Relaxed surfaces of CrLiNi4O6 (C2/m)

Miller indices refer to the conventional cell with roughly a = 5.1 Å, b = 8.8 Å, c = 5.1 Å, beta = 109.5°. A slab's termination, or an adsorbate's site, needn't be the most stable one. Unless it was free, the lattice is the bulk crystal's, which may come from another functional.

A (131) slab with H added as an adsorbate (4 Cr, 1 H, 4 Li, 16 Ni and 24 O atoms, net moment 0.5 μB), relaxed in RPBE with the first 24 atoms held:
49
Lattice="6.6438 0 0 2.6614 8.084 0 0 0 20.7" pbc="T T F"
O 4.594 0.773 5.946
O 7.134 2.05 5.892
Ni 6.534 0.003 5.968
Ni 2.518 1.312 5.993
Cr 5.232 2.667 6.046
O 3.25 3.308 5.951
Ni 7.851 4.024 5.961
O 5.828 4.574 5.964
Ni 3.918 5.409 5.954
O 8.59 6.012 6.033
Li 6.536 6.798 5.979
O 4.481 7.449 5.97
Ni 4.575 0.667 8.032
Li 7.238 1.996 8.027
O 5.208 2.728 7.998
Ni 3.225 3.363 8.041
O 7.938 4.144 8.042
Ni 5.903 4.73 8.02
O 3.882 5.404 8.018
Cr 8.569 6.055 8.022
Ni 4.576 7.412 8.021
O 2.599 1.334 8.075
O 6.627 6.696 8.081
O 9.188 7.98 8.077
Li 3.907 5.418 10.021
O 4.547 0.708 10.131
O 8.588 6.059 10.078
O 4.643 7.498 10.118
Cr 2.599 1.351 10.164
O 7.293 2.019 10.196
Ni 5.259 2.684 10.2
O 3.236 3.273 10.15
Ni 7.954 4.059 10.173
Ni 6.599 6.734 10.182
Ni 9.259 8.055 10.193
O 5.891 4.697 10.276
Li 4.669 0.638 12.202
O 2.587 1.39 12.171
Cr 6.063 4.691 12.208
Ni 7.247 1.956 12.265
O 5.368 2.809 12.283
Ni 3.303 3.272 12.328
O 7.938 4.127 12.289
O 6.536 6.632 12.299
Ni 4.673 7.485 12.282
O 2.724 8.018 12.263
Ni 8.545 6.155 12.357
O 4.022 5.269 12.713
H 3.987 5.33 13.684

A (131) slab with H added as an adsorbate (4 Cr, 1 H, 4 Li, 16 Ni and 24 O atoms, net moment 1 μB), relaxed in RPBE with the first 24 atoms held:
49
Lattice="6.6438 0 0 2.6614 8.084 0 0 0 20.7" pbc="T T F"
O 4.594 0.773 5.946
O 7.134 2.05 5.892
Ni 6.534 0.003 5.968
Ni 2.518 1.312 5.993
Cr 5.232 2.667 6.046
O 3.25 3.308 5.951
Ni 7.851 4.024 5.961
O 5.828 4.574 5.964
Ni 3.918 5.409 5.954
O 8.59 6.012 6.033
Li 6.536 6.798 5.979
O 4.481 7.449 5.97
Ni 4.575 0.667 8.032
Li 7.238 1.996 8.027
O 5.208 2.728 7.998
Ni 3.225 3.363 8.041
O 7.938 4.144 8.042
Ni 5.903 4.73 8.02
O 3.882 5.404 8.018
Cr 8.569 6.055 8.022
Ni 4.576 7.412 8.021
O 2.599 1.334 8.075
O 6.627 6.696 8.081
O 9.188 7.98 8.077
O 4.531 0.709 10.131
Ni 7.947 4.044 10.148
O 8.572 6.073 10.115
O 4.641 7.509 10.122
Cr 2.581 1.355 10.182
O 7.293 2.009 10.194
Ni 5.274 2.668 10.178
O 3.239 3.255 10.16
O 5.963 4.679 10.195
Li 3.936 5.4 10.167
Ni 6.593 6.741 10.165
Ni 9.252 8.074 10.172
Cr 5.956 4.73 12.145
Li 4.679 0.572 12.231
O 2.517 1.414 12.17
O 5.382 2.813 12.213
Ni 3.302 3.379 12.242
O 7.96 4.144 12.219
Ni 2.009 6.082 12.198
Ni 4.627 7.387 12.227
O 2.7 7.996 12.194
Ni 7.237 1.982 12.316
O 4.054 5.331 12.301
O 6.568 6.634 12.25
H 7.243 1.958 13.763

A (131) slab with H added as an adsorbate (4 Cr, 1 H, 4 Li, 16 Ni and 24 O atoms, net moment 0.8 μB), relaxed in RPBE with the first 24 atoms held:
49
Lattice="6.6438 0 0 2.6614 8.084 0 0 0 20.7" pbc="T T F"
O 4.594 0.773 5.946
O 7.134 2.05 5.892
Ni 6.534 0.003 5.968
Ni 2.518 1.312 5.993
Cr 5.232 2.667 6.046
O 3.25 3.308 5.951
Ni 7.851 4.024 5.961
O 5.828 4.574 5.964
Ni 3.918 5.409 5.954
O 8.59 6.012 6.033
Li 6.536 6.798 5.979
O 4.481 7.449 5.97
Ni 4.575 0.667 8.032
Li 7.238 1.996 8.027
O 5.208 2.728 7.998
Ni 3.225 3.363 8.041
O 7.938 4.144 8.042
Ni 5.903 4.73 8.02
O 3.882 5.404 8.018
Cr 8.569 6.055 8.022
Ni 4.576 7.412 8.021
O 2.599 1.334 8.075
O 6.627 6.696 8.081
O 9.188 7.98 8.077
O 4.539 0.719 10.123
Ni 7.913 4.05 10.141
O 5.981 4.679 10.079
Li 3.99 5.378 10.144
O 8.586 6.068 10.127
O 4.633 7.509 10.123
Cr 2.599 1.35 10.17
O 7.286 1.991 10.184
Ni 5.271 2.709 10.183
O 3.217 3.266 10.164
Ni 6.574 6.705 10.165
Ni 9.247 8.073 10.173
Li 4.625 0.647 12.221
O 2.558 1.399 12.165
Ni 7.232 1.975 12.244
O 5.337 2.809 12.237
Ni 3.316 3.355 12.233
O 7.859 4.132 12.21
Ni 8.554 6.127 12.199
O 6.558 6.638 12.233
Ni 4.634 7.379 12.226
O 2.702 8.004 12.234
O 4.167 5.302 12.296
Cr 5.935 4.708 12.409
H 6.056 4.681 14.017

A (131) slab (4 Cr, 4 Li, 16 Ni and 24 O atoms), relaxed in RPBE with the first 24 atoms held:
48
Lattice="6.6438 0 0 2.6614 8.084 0 0 0 20.7" pbc="T T F"
O 4.594 0.773 5.946
O 7.134 2.05 5.892
Ni 6.534 0.003 5.968
Ni 2.518 1.312 5.993
Cr 5.232 2.667 6.046
O 3.25 3.308 5.951
Ni 7.851 4.024 5.961
O 5.828 4.574 5.964
Ni 3.918 5.409 5.954
O 8.59 6.012 6.033
Li 6.536 6.798 5.979
O 4.481 7.449 5.97
Ni 4.575 0.667 8.032
Li 7.238 1.996 8.027
O 5.208 2.728 7.998
Ni 3.225 3.363 8.041
O 7.938 4.144 8.042
Ni 5.903 4.73 8.02
O 3.882 5.404 8.018
Cr 8.569 6.055 8.022
Ni 4.576 7.412 8.021
O 2.599 1.334 8.075
O 6.627 6.696 8.081
O 9.188 7.98 8.077
O 4.542 0.708 10.119
O 8.568 6.071 10.124
O 4.642 7.508 10.122
Cr 2.6 1.347 10.177
O 7.287 2 10.183
Ni 5.266 2.674 10.18
O 3.23 3.259 10.158
Ni 7.943 4.04 10.159
O 5.961 4.676 10.201
Li 3.924 5.409 10.172
Ni 6.593 6.737 10.169
Ni 9.253 8.078 10.179
Li 4.626 0.605 12.225
O 2.578 1.39 12.166
Ni 7.25 1.994 12.248
O 5.339 2.829 12.236
Ni 3.318 3.379 12.238
O 7.916 4.095 12.248
Cr 5.936 4.735 12.154
Ni 2.006 6.093 12.207
Ni 4.636 7.404 12.231
O 2.706 8.04 12.23
O 4.037 5.35 12.304
O 6.573 6.63 12.257
